Computed properties of Pd7Au2 (C2/m)

This crystal was modelled from Pd7Cu2 (C2/m; itself a constructed crystal) by replacing Cu by Au.

The geometry is from r2SCAN (our DFT code, 500 eV cutoff) under symmetry constraints. Values from PBEsol (our DFT code), the machine-learned potential PET-OMAD-S and optPBE-vdW (VASP) follow a separate relaxation.

Computing times, on virtual CPUs of a shared AMD EPYC server
Method | k-points | One run
r2SCAN (our DFT code) | 9×9×6 | 2.5 min on 1 CPU
PBEsol (our DFT code) | 9×9×6 | 90 s on 1 CPU
optPBE-vdW (VASP) | 9×9×6 | not given
PET-OMAD-S | n/a | under 1 s on 1 CPU
One run is the wall time to compute the 9-atom cell from scratch, at fixed geometry with those k-points, plus any analysis of its bands, orbitals and charges, which differs between methods.

optPBE-vdW is a nonlocal van der Waals functional whose exchange was fitted to molecular dimers. The density of states is a broadened average over interpolated bands, and can be 20% or more from the value at the Fermi level itself.

data_Pd7Au2
_symmetry_space_group_name_H-M 'C2/m'
_symmetry_Int_Tables_number 12
_cell_length_a 11.864
_cell_length_b 3.955
_cell_length_c 6.26
_cell_angle_alpha 90
_cell_angle_beta 108.4
_cell_angle_gamma 90
loop_
_atom_site_label
_atom_site_fract_x
_atom_site_fract_y
_atom_site_fract_z
Au1 0.3348 0 0.0002
Pd1 0 0 0
Pd2 0.1096 0 0.6611
Pd3 0.2223 0 0.3376
Pd4 0.5559 0 0.3356

At 0 K, PBEsol finds no imaginary vibration at the zone centre.

Property | r2SCAN | PBEsol | PET-OMAD-S | optPBE-vdW
Formation energy (eV/atom) | −0.043 | −0.031 | −0.035 | −0.035
Volume per atom (Å³) | 15.48 | 15.07 | 15.06 | 16.08
Bulk modulus (GPa) | 177 | 198 | 176 | n/a
Density of states within 0.4 eV of E_F (states/eV per atom) | 1.45 | 1.51 | n/a | 1.60
Shear modulus (GPa) | 42 | 52 | 39 | n/a
Debye temperature from elasticity (K) | 238 | 263 | 228 | n/a

It has no band gap in r2SCAN, and the states at the Fermi level are mainly Pd d.